Relaxed point defects in WO3 (P21/c)

Each is one defect in a periodic cell, named by the atoms that it adds and removes. Nearby atoms may have rearranged, and its site needn't be the most stable one. Unless it was free, the lattice is the bulk crystal's, which may come from another functional.

One O vacancy (O47W16, charge +2), loosely relaxed in r2SCAN:
63
Lattice="7.3412 -7.5537 -0.0122 -7.3412 -7.5537 0.0122 7.235 0 -7.7516" pbc="T T T"
O 8.838 -11.588 -7.685
O 1.453 -7.486 -7.737
O 8.872 -7.467 -7.734
O 8.847 -4.039 -7.682
O 5.722 -7.691 -7.648
W 12.866 -7.407 -6.124
O 3.586 -7.301 -6.064
O 5.698 -13.196 -6.013
O 3.592 -11.577 -6.027
W 5.396 -11.093 -6.05
O 1.943 -9.495 -5.99
O 9.32 -9.498 -6.013
W 1.759 -7.724 -6.018
W 9.123 -7.73 -6.013
O 5.692 -5.615 -5.957
O 3.587 -4.029 -6.025
W 5.396 -3.549 -6.045
O 11.006 -7.327 -5.862
O 5.139 -9.361 -5.679
W 5.453 -7.34 -5.658
O 5.17 -1.805 -5.667
O 7.252 -11.081 -5.593
O 8.891 -5.746 -5.561
O 7.252 -3.554 -5.58
W 1.741 -11.519 -5.518
O 7.25 -7.793 -5.52
O 1.519 -5.742 -5.548
W 1.735 -3.965 -5.52
O -0.136 -7.789 -5.426
O 5.232 -11.447 -3.924
O 2.065 -7.824 -3.879
O 9.307 -7.833 -3.889
O 5.122 -7.26 -3.859
O 5.214 -3.888 -3.913
O 2.003 -11.248 -3.805
O 1.999 -3.689 -3.808
O -1.641 -9.316 -2.267
O -0.066 -7.308 -2.262
W 5.485 -11.145 -2.214
O 5.688 -9.37 -2.238
W 1.784 -7.765 -2.151
O 7.291 -7.286 -2.21
W 5.482 -3.547 -2.213
O -0.047 -11.561 -2.125
O -0.035 -4.022 -2.117
W 1.793 -0.21 -2.138
O 2.071 -13.297 -2.013
W 5.421 -7.328 -2.009
O 2.074 -5.739 -2.022
O 1.536 -9.492 -1.795
O -3.635 -7.806 -1.78
O 5.227 -5.594 -1.76
O 1.549 -1.937 -1.779
W 1.824 -11.552 -1.67
O 3.648 -11.098 -1.691
O 3.659 -7.808 -1.665
O -2.075 -5.654 -1.735
W 1.826 -3.997 -1.668
O 3.647 -3.501 -1.695
W -1.829 -7.407 -1.589
O 5.829 -7.716 -0.097
O -1.624 -11.034 -0.042
O -1.623 -3.484 -0.033

One W vacancy (O48W15, charge -6), loosely relaxed in r2SCAN:
63
Lattice="7.3412 -7.5537 -0.0122 -7.3412 -7.5537 0.0122 7.235 0 -7.7516" pbc="T T T"
O 8.81 -11.582 -7.703
O 5.721 -7.762 -7.674
O 13.009 -7.843 -7.668
O 8.619 -3.946 -7.695
O 5.783 -3.378 -7.538
O 3.509 -11.6 -6.279
O 5.79 -13.229 -6.081
O 9.393 -9.487 -6.055
W 9.106 -7.716 -6.054
O 3.59 -7.229 -6.105
O 10.915 -7.24 -6.105
O 3.595 -4.095 -6.079
O 2.032 -9.474 -6.013
W 1.773 -7.705 -6.036
O 5.783 -5.622 -5.978
W 5.394 -11.116 -5.864
W 5.441 -3.541 -5.869
O 8.794 -5.74 -5.658
W 1.774 -11.513 -5.631
O 7.301 -10.999 -5.604
O 5.084 -9.333 -5.634
W -1.882 -7.362 -5.614
W 5.456 -7.346 -5.606
O 1.465 -5.736 -5.6
W 1.771 -3.951 -5.623
O -0.061 -7.88 -5.511
O 7.276 -7.87 -5.497
O 5.047 -1.805 -5.488
O 7.299 -3.444 -5.393
O 5.055 -11.648 -4.244
O 9.409 -7.753 -3.96
O 2.151 -11.307 -3.914
O 2.081 -7.735 -3.937
O -2.126 -7.209 -3.865
O 5.154 -7.19 -3.884
O 2.08 -3.679 -3.907
O 5.195 -4 -3.847
O 5.874 -9.127 -2.365
O 0.073 -4.132 -2.351
O 0.014 -11.574 -2.222
O -1.622 -9.435 -2.193
W 1.782 -7.676 -2.179
W 9.137 -7.676 -2.196
O -0.029 -7.23 -2.225
O 7.397 -7.129 -2.16
O 2.258 -13.282 -2.046
O 2.139 -5.734 -1.979
W 5.48 -3.718 -2.033
O 1.455 -9.43 -1.886
O 1.466 -1.888 -1.884
W 1.934 -11.483 -1.717
O 3.535 -10.854 -1.652
O -3.711 -7.954 -1.654
W 5.472 -7.583 -1.679
O 5.281 -5.652 -1.695
W 1.667 -3.936 -1.727
O 3.611 -3.508 -1.717
O 3.605 -7.854 -1.642
W -1.886 -7.442 -1.65
O -2.245 -5.77 -1.551
O -1.607 -11.122 -0.054
O -5.762 -7.468 -0.006
O 1.522 -7.489 -0.019

One W vacancy (O48W15, charge -5, atomic moments summing to 0.8 μB), loosely relaxed in r2SCAN:
63
Lattice="7.3412 -7.5537 -0.0122 -7.3412 -7.5537 0.0122 7.235 0 -7.7516" pbc="T T T"
O 8.76 -11.572 -7.717
O 13.006 -7.777 -7.658
O 5.706 -7.745 -7.651
O 8.675 -3.938 -7.706
O 5.775 -3.362 -7.645
O 3.548 -11.619 -6.212
O 9.381 -9.493 -6.06
W 9.119 -7.719 -6.058
O 3.597 -7.254 -6.067
O 10.922 -7.25 -6.089
O 3.588 -4.092 -6.147
O 5.758 -13.211 -5.98
O 2.027 -9.486 -6.011
W 1.783 -7.713 -6.037
O 5.762 -5.619 -5.989
W 5.433 -3.548 -5.986
W 5.368 -11.171 -5.691
O 5.108 -9.371 -5.664
O 8.798 -5.739 -5.672
W 9.099 -3.959 -5.652
O 7.278 -11.019 -5.602
W -1.878 -7.383 -5.584
W 5.473 -7.343 -5.6
O 1.469 -5.742 -5.626
W 1.768 -3.958 -5.648
O -0.064 -7.877 -5.517
O 7.275 -7.866 -5.505
O 7.271 -3.469 -5.458
O 5.056 -1.82 -5.547
O 5.071 -11.58 -4.061
O 9.395 -7.737 -3.965
O 2.11 -11.298 -3.925
O 2.058 -7.73 -3.937
O 5.199 -7.207 -3.86
O 5.161 -4.001 -3.913
O 2.086 -3.695 -3.937
O -2.126 -7.263 -3.834
O 0.089 -4.09 -2.362
O 0.008 -11.567 -2.306
O 5.853 -9.169 -2.265
W 1.776 -7.673 -2.177
W 9.134 -7.666 -2.201
O -0.035 -7.217 -2.212
O 7.381 -7.13 -2.166
W 5.467 -3.73 -2.157
O -1.587 -9.465 -2.092
O 2.237 -13.273 -2.043
O 2.147 -5.721 -1.985
O 1.445 -9.418 -1.882
O 1.488 -1.872 -1.892
O 3.621 -3.463 -1.771
W 1.907 -11.476 -1.725
O 3.508 -10.848 -1.66
O -3.693 -7.924 -1.681
O 3.615 -7.825 -1.668
W 5.486 -7.594 -1.678
W 1.689 -3.934 -1.745
W -1.887 -7.401 -1.628
O 5.277 -5.591 -1.606
O -2.215 -5.73 -1.504
O -1.566 -11.292 -0.062
O -5.737 -7.479 -0.009
O 1.543 -7.485 -0.022

One interstitial O atom (O49W16, charge -2), loosely relaxed in r2SCAN:
65
Lattice="7.3412 -7.5537 -0.0122 -7.3412 -7.5537 0.0122 7.235 0 -7.7516" pbc="T T T"
O 8.791 -11.548 -7.726
O 12.539 -7.589 -7.742
O 8.754 -4.009 -7.747
O -0.069 -6.99 -6.83
O 3.553 -11.431 -6.173
O 3.577 -3.978 -6.151
W 5.382 -11.189 -6.092
O 1.834 -9.475 -6.074
W 5.386 -3.611 -6.091
O 9.312 -9.493 -5.981
W 1.528 -7.668 -6.042
W 9.19 -7.675 -6.036
O 7.267 -7.712 -5.875
O 5.637 -5.579 -5.897
O 5.579 -13.094 -5.834
O 5.265 -9.394 -5.792
O 3.578 -7.357 -5.794
O 10.959 -7.372 -5.763
O 5.211 -1.82 -5.83
O 8.936 -5.659 -5.659
W 1.716 -11.417 -5.568
W -1.628 -7.407 -5.64
W 5.392 -7.379 -5.623
O 7.272 -11.118 -5.535
O 1.631 -5.69 -5.515
W 1.735 -3.886 -5.533
O 7.23 -3.569 -5.53
O -0.058 -8.25 -4.964
O 5.148 -11.278 -3.921
O 2.07 -11.217 -3.851
O 1.954 -7.737 -3.922
O 9.029 -7.722 -3.876
O -1.944 -7.23 -3.871
O 5.145 -3.763 -3.928
O 5.501 -7.365 -3.838
O 2.089 -3.645 -3.819
O -0.03 -4.076 -2.262
O -0.032 -11.634 -2.241
W 5.517 -11.126 -2.21
W 1.819 -7.759 -2.167
W 5.517 -3.575 -2.214
O -1.55 -9.37 -2.116
O 5.807 -9.367 -2.081
O -3.658 -7.889 -2.082
O 2.146 -5.705 -2.054
W 1.806 -0.208 -2.084
O 2.137 -13.247 -2.037
O 3.667 -7.914 -1.985
O -0.002 -7.209 -2.023
O 1.462 -9.498 -1.877
W -1.875 -7.32 -1.799
O 7.327 -7.232 -1.812
O -2.185 -5.553 -1.806
O 5.168 -5.583 -1.83
O 1.476 -1.956 -1.836
W 1.85 -11.512 -1.711
O 3.64 -10.992 -1.664
W 5.461 -7.346 -1.733
W 1.853 -3.968 -1.72
O 3.647 -3.459 -1.646
O -1.532 -11.171 -0.077
O -5.243 -7.54 -0.066
O 1.905 -7.493 -0.064
O -1.532 -3.598 -0.074
O -1.861 -7.547 -0.043

One interstitial O atom (O49W16, charge -1, atomic moments summing to 0.9 μB), loosely relaxed in r2SCAN:
65
Lattice="7.3412 -7.5537 -0.0122 -7.3412 -7.5537 0.0122 7.235 0 -7.7516" pbc="T T T"
O 8.83 -11.557 -7.738
O 12.504 -7.46 -7.748
O 8.837 -4.009 -7.712
O -0.203 -7.859 -6.783
O 3.61 -11.59 -6.084
W 5.411 -11.115 -6.088
O 3.586 -4.053 -6.101
W 5.401 -3.561 -6.085
O 1.97 -9.483 -6.019
O 9.365 -9.514 -6.003
W 1.618 -7.719 -6.034
W 9.142 -7.721 -6.041
O 5.785 -13.151 -5.912
O 3.584 -7.293 -5.878
O 5.701 -5.563 -5.936
O 5.173 -9.374 -5.788
O 7.267 -7.799 -5.807
O 10.951 -7.304 -5.822
O 5.153 -1.818 -5.763
W 1.742 -11.479 -5.566
O 7.279 -11.045 -5.591
W -1.782 -7.351 -5.598
W 5.399 -7.316 -5.646
O 1.452 -5.725 -5.626
O 8.878 -5.701 -5.61
W 1.745 -3.936 -5.57
O 7.266 -3.511 -5.592
O -0.028 -7.986 -4.848
O 5.193 -3.772 -3.956
O 5.224 -11.33 -3.941
O 2.049 -11.208 -3.854
O 9.112 -7.777 -3.883
O 2.031 -7.736 -3.916
O 5.424 -7.318 -3.872
O -2.088 -7.224 -3.831
O 2.05 -3.707 -3.849
O -0.023 -11.589 -2.221
W 5.532 -11.107 -2.22
O -1.569 -9.339 -2.157
W 1.804 -7.745 -2.176
O -0.01 -4.037 -2.198
W 5.528 -3.549 -2.24
O 2.121 -13.236 -2.085
O 5.778 -9.34 -2.124
O -0.008 -7.212 -2.112
W 1.793 -0.195 -2.095
O 2.136 -5.699 -2.031
O 1.485 -9.487 -1.863
O -3.676 -7.853 -1.916
O 3.655 -7.89 -1.938
O 7.315 -7.228 -1.867
O 5.17 -5.536 -1.858
W -1.878 -7.298 -1.787
O -2.146 -5.53 -1.766
O 1.506 -1.941 -1.793
W 1.865 -11.506 -1.724
O 3.652 -10.994 -1.703
W 5.427 -7.304 -1.742
W 1.869 -3.96 -1.699
O 3.651 -3.442 -1.695
O -1.571 -11.112 -0.081
O 1.818 -7.475 -0.05
O -1.571 -3.528 -0.071
O -1.752 -7.552 -0.031
O -5.334 -7.414 -0.044

One interstitial W atom (O48W17, charge +6), loosely relaxed in r2SCAN:
65
Lattice="7.3412 -7.5537 -0.0122 -7.3412 -7.5537 0.0122 7.235 0 -7.7516" pbc="T T T"
O 8.855 -11.744 -7.675
O 5.522 -7.638 -7.688
O 8.979 -4.088 -7.711
O 5.337 -3.382 -7.679
O 9.983 -9.27 -6.945
W 5.592 -11.429 -6.071
O 2.087 -9.487 -6.102
W 1.707 -7.7 -6.067
W 9.015 -7.302 -6.054
O 5.81 -13.236 -6.022
O 5.793 -5.659 -5.958
O 3.64 -11.668 -5.935
O 3.596 -7.252 -5.903
O 10.903 -7.082 -5.867
O 3.557 -4.104 -5.92
O 4.943 -1.796 -5.903
O 7.333 -10.941 -5.754
W 5.562 -3.934 -5.796
O 5.102 -9.481 -5.686
O -0.112 -7.907 -5.702
O 7.274 -7.925 -5.672
W 5.361 -7.737 -5.709
O 7.286 -3.415 -5.712
W 1.912 -11.3 -5.54
W -1.973 -7.518 -5.541
O 8.72 -5.615 -5.51
W 1.794 -4.113 -5.521
O 1.415 -5.822 -5.382
O 9.226 -7.907 -3.971
O 5.328 -11.464 -3.937
O 1.932 -7.924 -3.872
O 5.299 -3.793 -3.927
O 2.023 -11.105 -3.815
O -2.025 -7.375 -3.808
O 5.251 -7.4 -3.836
O 1.907 -3.638 -3.839
W 5.537 -11.252 -2.215
W 1.706 -7.784 -2.152
W 1.827 -0.261 -2.204
O 2.133 -13.24 -2.145
O -0.058 -11.634 -2.089
W -1.858 -11.057 -2.098
O -1.549 -9.335 -2.106
O -0.079 -7.161 -2.095
O 2.165 -5.73 -2.122
O 5.655 -9.444 -2.021
W 5.492 -7.288 -2.011
O 7.286 -7.233 -2.013
O -0.058 -4.081 -2.029
O -3.691 -7.855 -1.809
O 5.134 -5.602 -1.762
O 3.658 -3.427 -1.784
O 1.505 -1.945 -1.794
W 1.759 -11.576 -1.665
O 1.373 -9.469 -1.718
W -1.893 -7.318 -1.684
O -2.266 -5.555 -1.681
W 1.874 -4.028 -1.697
O 3.597 -10.774 -1.481
O 3.606 -8.069 -1.548
O -1.66 -11.148 -0.061
W 4.255 -9.392 -0.103
O 5.42 -7.874 -0.034
O -5.634 -7.394 -0.021
O 1.566 -7.146 -0.019

One interstitial W atom (O48W17, charge +7, atomic moments summing to 0.8 μB), loosely relaxed in r2SCAN:
65
Lattice="7.3412 -7.5537 -0.0122 -7.3412 -7.5537 0.0122 7.235 0 -7.7516" pbc="T T T"
O 8.912 -11.732 -7.665
O 5.5 -7.635 -7.688
O 9 -4.085 -7.702
O 5.282 -3.442 -7.684
O 9.988 -9.262 -6.972
W 5.567 -11.427 -6.078
O 2.1 -9.496 -6.09
W 1.726 -7.706 -6.068
W 9.021 -7.297 -6.05
O 5.81 -13.23 -6.013
O 5.794 -5.658 -5.953
O 4.971 -1.805 -5.952
O 3.644 -11.681 -5.917
O 3.597 -7.244 -5.887
O 3.553 -4.075 -5.866
O 7.331 -10.93 -5.781
O 10.907 -7.104 -5.841
W 5.574 -3.936 -5.797
O 5.095 -9.487 -5.689
O -0.104 -7.912 -5.714
O 7.271 -7.926 -5.691
W 5.368 -7.743 -5.703
O 7.291 -3.409 -5.739
W 1.91 -11.303 -5.535
W -1.949 -7.51 -5.545
O 8.719 -5.612 -5.506
W 1.754 -4.116 -5.536
O 1.395 -5.82 -5.392
O 9.205 -7.912 -3.973
O 5.348 -11.446 -3.942
O 1.925 -7.911 -3.87
O 5.326 -3.786 -3.929
O 2.006 -11.113 -3.804
O -1.999 -7.388 -3.812
O 5.267 -7.421 -3.832
O 1.882 -3.627 -3.847
W 5.533 -11.285 -2.216
W 1.706 -7.782 -2.15
W 1.823 -0.27 -2.206
O 2.132 -13.24 -2.146
W -1.868 -11.053 -2.096
O -1.54 -9.336 -2.102
O -0.078 -7.164 -2.073
O 2.156 -5.718 -2.124
O -0.058 -11.647 -2.047
W 5.494 -7.275 -2.008
O 7.285 -7.232 -1.999
O -0.06 -4.073 -2.022
O 5.623 -9.456 -1.949
O -3.69 -7.865 -1.831
O 5.127 -5.589 -1.779
O 3.653 -3.41 -1.817
O 1.496 -1.952 -1.795
W 1.756 -11.579 -1.683
O 1.385 -9.475 -1.728
W -1.896 -7.332 -1.683
O -2.277 -5.558 -1.705
W 1.871 -4.023 -1.688
O 3.608 -8.051 -1.551
O 3.6 -10.783 -1.488
O -1.686 -11.148 -0.065
W 4.267 -9.366 -0.106
O 5.411 -7.832 -0.029
O -5.61 -7.408 -0.022
O 1.587 -7.139 -0.017

O in place of one W atom (O49W15, charge +2), loosely relaxed in r2SCAN:
64
Lattice="7.3412 -7.5537 -0.0122 -7.3412 -7.5537 0.0122 7.235 0 -7.7516" pbc="T T T"
O 8.93 -11.582 -7.734
O 5.498 -11.067 -7.747
O 8.971 -3.944 -7.712
O 5.759 -7.646 -7.634
O 6.316 -13.599 -6.246
O 10.885 -7.3 -6.193
O 3.649 -7.247 -6.22
W 1.932 -7.652 -6.129
W 9.221 -7.717 -6.13
W 5.403 -3.468 -6.05
W 5.362 -10.997 -5.979
O 9.285 -9.577 -6.021
O 2.002 -9.447 -5.96
O 3.633 -11.692 -5.909
O 5.773 -5.537 -5.899
O 3.586 -4.119 -5.946
O 7.191 -11.217 -5.673
O 5.077 -9.313 -5.658
O 1.5 -5.773 -5.65
O 8.822 -5.729 -5.72
O 7.276 -3.446 -5.713
W 9.07 -3.961 -5.602
W 1.779 -3.935 -5.578
O 5.026 -1.845 -5.62
W 5.561 -7.255 -5.537
O 7.247 -7.804 -5.435
O -0.151 -7.805 -5.273
O -1.075 -6.877 -5.299
O 9.307 -7.789 -3.977
O 5.327 -11.515 -3.938
O 2.072 -7.749 -3.929
O 5.335 -3.762 -3.895
O 1.894 -11.343 -3.844
O 5.047 -7.225 -3.849
O 1.899 -3.737 -3.836
O -2.925 -7.701 -3.151
O 7.221 -7.181 -2.414
O 5.717 -9.357 -2.297
W 8.92 -7.731 -2.267
O 0.014 -7.162 -2.3
W 5.476 -11.103 -2.199
W 1.871 -7.818 -2.171
W 5.474 -3.578 -2.149
O 2.134 -13.349 -2.034
O -0.044 -11.684 -2.042
O -1.502 -9.363 -2.019
O -3.628 -7.91 -1.982
O 2.136 -5.724 -1.996
O -0.042 -4.051 -2.042
O 3.624 -11.063 -1.85
O 1.483 -9.538 -1.943
O 1.457 -1.917 -1.893
O 3.629 -3.411 -1.827
W 1.806 -11.594 -1.732
W 5.408 -7.335 -1.72
O 5.16 -5.557 -1.685
W 1.824 -3.995 -1.718
O 3.626 -7.92 -1.635
W -1.628 -7.328 -1.599
O -2.089 -5.616 -1.642
O 5.905 -7.695 -0.123
O 1.506 -7.573 -0.104
O -5.727 -7.525 -0.101
O -1.746 -3.413 -0.086

O in place of one W atom (O49W15, charge -2), loosely relaxed in r2SCAN:
64
Lattice="7.3412 -7.5537 -0.0122 -7.3412 -7.5537 0.0122 7.235 0 -7.7516" pbc="T T T"
O 5.675 -7.772 -7.682
O 12.945 -7.673 -7.697
O 5.763 -3.221 -7.691
O 8.64 -11.596 -7.643
O 8.825 -4.04 -7.638
O 3.568 -4.006 -6.167
W 5.429 -11.063 -6.085
O 3.582 -7.295 -6.077
W 5.395 -3.487 -6.051
O 5.714 -13.129 -5.96
O 3.64 -11.594 -5.988
O 1.998 -9.522 -5.985
O 9.307 -9.513 -6.003
W 1.769 -7.746 -6.037
W 9.118 -7.735 -6.039
O 10.934 -7.286 -6.001
O 5.692 -5.574 -6.036
O 5.122 -9.357 -5.657
O 7.26 -7.798 -5.57
W 5.455 -7.289 -5.621
O 1.525 -5.755 -5.61
O 8.864 -5.75 -5.594
W 1.761 -3.974 -5.571
W 1.724 -11.518 -5.537
O 7.235 -11.077 -5.452
O -0.085 -7.815 -5.531
W -1.888 -7.306 -5.523
O 7.261 -3.536 -5.482
O 5.127 -1.769 -5.533
O 2.013 -7.792 -3.923
O 9.341 -7.814 -3.914
O 5.227 -7.183 -3.873
O 5.113 -3.952 -3.937
O 2.117 -3.763 -3.863
O 5.171 -11.561 -3.818
O 2.03 -11.294 -3.814
O -2.101 -7.126 -3.788
O 5.744 -9.614 -3.014
O 5.421 -10.815 -2.781
O -1.584 -9.324 -2.356
W 5.457 -3.509 -2.264
O -0.112 -11.607 -2.202
W 1.806 -7.744 -2.166
O 7.222 -7.502 -2.199
O 0.153 -4.217 -2.211
O 0.019 -7.195 -2.147
W 1.836 -0.231 -2.142
O 1.996 -13.353 -1.993
O 2.285 -5.808 -1.957
O 1.446 -9.473 -1.843
O 3.743 -8.026 -1.828
O 1.582 -1.99 -1.831
O -3.688 -7.866 -1.717
W 5.455 -7.308 -1.661
W 1.783 -4.047 -1.67
O 3.707 -3.467 -1.651
W 1.809 -11.54 -1.635
W -1.842 -7.309 -1.636
O 5.197 -5.595 -1.588
O 3.447 -11.018 -1.516
O -2.186 -5.656 -1.436
O -1.538 -10.948 -0.046
O -5.781 -7.544 -0.012
O 1.669 -7.518 -0.024

O in place of one W atom (O49W15, charge -4), loosely relaxed in r2SCAN:
64
Lattice="7.3412 -7.5537 -0.0122 -7.3412 -7.5537 0.0122 7.235 0 -7.7516" pbc="T T T"
O 5.619 -11.118 -7.702
O 8.606 -3.839 -7.716
O 5.693 -3.405 -7.658
O 5.709 -7.837 -7.59
O 13.019 -7.625 -7.587
O 3.514 -11.613 -6.225
W 1.794 -7.734 -6.01
W 9.133 -7.747 -6.035
O 3.623 -7.277 -6.033
O 10.936 -7.234 -6.027
O 3.619 -4.123 -6.026
W 5.455 -3.534 -5.976
W 5.423 -11.131 -5.924
O 2.032 -9.5 -5.878
O 9.443 -9.514 -5.907
O 5.778 -5.629 -5.946
O 5.726 -13.148 -5.774
O 8.762 -5.767 -5.835
O 1.47 -5.724 -5.777
W 9.091 -4 -5.703
O 7.307 -11.038 -5.6
O 5.118 -9.4 -5.577
W 5.487 -7.348 -5.564
W 1.801 -3.96 -5.615
O 5.082 -1.795 -5.571
O 7.303 -7.898 -5.513
O -0.048 -7.835 -5.491
W -1.881 -7.367 -5.508
O 7.258 -3.465 -5.466
O 4.902 -11.547 -4.025
O 1.994 -11.5 -3.937
O 9.406 -7.65 -3.94
O 2.085 -7.579 -3.928
O 5.176 -3.964 -3.865
O 2.042 -3.822 -3.871
O -2.093 -7.348 -3.756
O 5.278 -7.259 -3.814
O 4.238 -10.468 -3.324
O -0.043 -4.196 -2.316
O 0.079 -11.635 -2.15
W 1.853 -7.689 -2.167
W 9.181 -7.714 -2.176
O 3.727 -10.97 -2.125
O -1.519 -9.503 -2.075
O 1.605 -9.469 -2.053
O 6.021 -9.163 -2.055
O 0.022 -7.289 -2.127
O 7.443 -7.076 -2.104
W 5.316 -3.731 -2.107
O 1.443 -1.921 -2.005
O 2.265 -13.288 -1.914
O 2.122 -5.711 -1.872
W 1.829 -11.528 -1.809
W 1.556 -3.958 -1.762
O -3.686 -7.991 -1.666
O 3.691 -7.805 -1.685
O 5.32 -5.56 -1.664
O 3.584 -3.443 -1.707
W 5.58 -7.561 -1.621
W -1.83 -7.493 -1.579
O -2.185 -5.825 -1.453
O 1.794 -11.363 -0.027
O 1.631 -7.661 -0.027
O -5.703 -7.618 0.001

O in place of one W atom (O49W15, charge -6), loosely relaxed in r2SCAN:
64
Lattice="7.3412 -7.5537 -0.0122 -7.3412 -7.5537 0.0122 7.235 0 -7.7516" pbc="T T T"
O 5.616 -11.125 -7.664
O 13.019 -7.844 -7.66
O 5.793 -7.651 -7.694
O 1.463 -7.454 -7.729
O 8.767 -7.474 -7.746
O 8.737 -11.572 -7.626
O 8.642 -3.96 -7.648
O 5.792 -3.393 -7.635
O 3.516 -11.607 -6.162
O 5.778 -13.281 -6.092
O 10.915 -7.266 -6.073
O 3.571 -7.184 -6.099
O 3.58 -4.07 -6.095
O 2.048 -9.473 -5.991
O 9.339 -9.493 -6.011
W 1.771 -7.699 -6.013
W 9.084 -7.71 -6.025
O 5.745 -5.602 -5.968
W 5.476 -3.649 -5.979
W 5.442 -11.26 -5.857
O 5.171 -9.252 -5.825
W 1.779 -11.496 -5.558
W -1.9 -7.457 -5.6
W 5.416 -7.444 -5.598
O 8.833 -5.723 -5.594
W 1.789 -3.95 -5.558
O 7.279 -11.057 -5.452
O -0.049 -7.883 -5.49
O 7.301 -7.789 -5.456
O 1.478 -5.735 -5.531
O 5.087 -1.856 -5.546
O 7.283 -3.453 -5.409
O 5.052 -12.141 -4.132
O 4.863 -10.743 -4.057
O 2.107 -7.751 -3.911
O 9.426 -7.747 -3.917
O -2.121 -7.288 -3.854
O 5.149 -7.242 -3.871
O 2.135 -3.672 -3.854
O 2.092 -11.263 -3.833
O 5.164 -3.962 -3.833
O 5.942 -9.128 -2.304
O 0.093 -4.099 -2.32
W 1.8 -7.672 -2.159
W 9.153 -7.663 -2.161
O -0.012 -7.23 -2.25
O -0.015 -11.571 -2.131
O -1.623 -9.441 -2.114
O 7.412 -7.11 -2.141
W 5.46 -3.721 -2.086
O 2.243 -13.252 -1.986
O 2.143 -5.734 -1.948
O 1.462 -9.426 -1.841
O 1.5 -1.88 -1.829
W 5.494 -7.584 -1.668
O 5.276 -5.64 -1.675
W 1.684 -3.928 -1.672
W 1.918 -11.464 -1.63
O -3.693 -7.906 -1.622
O 3.624 -7.857 -1.63
W -1.86 -7.394 -1.65
O -2.222 -5.72 -1.592
O 3.624 -3.509 -1.626
O 3.527 -10.862 -1.499

O in place of one W atom (O49W15, charge -8), loosely relaxed in r2SCAN:
64
Lattice="7.3412 -7.5537 -0.0122 -7.3412 -7.5537 0.0122 7.235 0 -7.7516" pbc="T T T"
O 8.768 -11.468 -7.684
O 13.023 -7.842 -7.668
O 8.671 -3.895 -7.684
O 5.849 -3.443 -7.701
O 5.749 -7.861 -7.648
O 3.554 -11.464 -6.245
O 3.62 -3.966 -6.167
O 3.617 -7.298 -6.1
O 10.939 -7.304 -6.06
O 5.725 -13.257 -6.01
O 1.972 -9.411 -5.995
O 9.305 -9.415 -5.997
W 1.751 -7.56 -6.025
W 9.083 -7.555 -6.028
O 5.708 -5.645 -6.007
W 5.511 -3.671 -6.044
W 5.487 -11.223 -5.946
W 1.845 -11.345 -5.56
O 5.237 -9.373 -5.589
W 5.428 -7.449 -5.552
O 1.604 -5.66 -5.581
O 8.92 -5.644 -5.617
W 1.846 -3.784 -5.578
O 5.19 -1.864 -5.58
O 7.316 -11.089 -5.477
O -0.04 -7.763 -5.492
W -1.914 -7.463 -5.537
O 7.295 -7.721 -5.435
O 7.294 -3.528 -5.439
O 4.908 -11.744 -4.235
O 4.008 -12.667 -3.925
O 2.094 -7.702 -3.9
O 9.403 -7.664 -3.905
O 5.148 -4.023 -3.87
O 2.19 -3.562 -3.862
O 2.031 -11.035 -3.819
O -2.074 -7.444 -3.769
O 5.125 -7.259 -3.82
O 0.175 -4.186 -2.371
O 5.866 -9.222 -2.316
O -0.018 -11.671 -2.213
W 1.849 -7.468 -2.151
W 9.186 -7.421 -2.157
O -0.015 -7.294 -2.185
O -1.636 -9.531 -2.108
O 7.36 -7.151 -2.139
W 5.485 -3.819 -2.122
O 2.177 -13.195 -2.016
O 2.159 -5.707 -2.021
O 1.431 -9.391 -1.767
O 1.456 -1.814 -1.798
W 1.905 -11.183 -1.671
W 5.497 -7.647 -1.675
O 5.225 -5.7 -1.687
W 1.683 -3.646 -1.691
O 3.616 -3.57 -1.652
O 3.6 -10.92 -1.585
O -3.723 -7.933 -1.632
O 3.604 -7.916 -1.599
W -1.852 -7.503 -1.613
O -2.163 -5.824 -1.462
O -1.555 -11.191 -0.012
O -5.763 -7.361 -0.009
O 1.537 -7.374 -0.007

O in place of one W atom (O49W15, charge +1, atomic moments summing to 0.8 μB), loosely relaxed in r2SCAN:
64
Lattice="7.3412 -7.5537 -0.0122 -7.3412 -7.5537 0.0122 7.235 0 -7.7516" pbc="T T T"
O 8.907 -11.576 -7.734
O 5.519 -11.053 -7.736
O 8.952 -3.936 -7.714
O 5.777 -7.673 -7.638
O 6.315 -13.579 -6.247
O 10.866 -7.253 -6.2
O 3.662 -7.245 -6.23
W 9.221 -7.696 -6.126
W 1.939 -7.625 -6.131
W 5.397 -3.477 -6.057
W 5.36 -11.007 -5.976
O 9.301 -9.573 -6.007
O 1.995 -9.426 -5.955
O 3.585 -4.148 -5.956
O 3.624 -11.69 -5.92
O 5.798 -5.566 -5.904
O 1.503 -5.772 -5.655
O 8.792 -5.718 -5.714
O 7.275 -3.436 -5.688
O 5.021 -1.867 -5.65
W 1.717 -11.504 -5.584
O 7.187 -11.239 -5.645
O 5.07 -9.322 -5.637
W 1.79 -3.902 -5.579
W 5.566 -7.269 -5.525
O 7.245 -7.835 -5.421
O -0.151 -7.793 -5.279
O -1.076 -6.862 -5.299
O 9.299 -7.782 -3.974
O 5.301 -11.516 -3.912
O 2.093 -7.739 -3.921
O 5.312 -3.819 -3.882
O 1.909 -11.337 -3.84
O 5.04 -7.217 -3.837
O 1.927 -3.732 -3.835
O -2.952 -7.664 -3.214
O 7.21 -7.166 -2.427
O 5.719 -9.363 -2.293
W 8.902 -7.717 -2.267
O 0.031 -7.156 -2.305
W 5.47 -11.111 -2.179
W 1.874 -7.812 -2.165
W 5.466 -3.579 -2.156
O -0.046 -11.683 -2.05
O -1.496 -9.36 -2.06
O -3.607 -7.899 -2.058
O -0.035 -4.063 -2.057
O 2.136 -13.35 -2.031
O 2.153 -5.722 -1.986
O 1.484 -9.533 -1.947
O 1.451 -1.903 -1.891
O 3.62 -11.068 -1.816
O 3.628 -3.397 -1.808
W 1.801 -11.591 -1.73
W 5.402 -7.337 -1.712
O -2.089 -5.663 -1.665
O 5.153 -5.563 -1.656
W 1.816 -3.992 -1.718
O 3.628 -7.93 -1.61
W -1.608 -7.367 -1.599
O 5.929 -7.703 -0.126
O 1.496 -7.577 -0.102
O -5.714 -7.513 -0.11
O -1.728 -3.452 -0.094
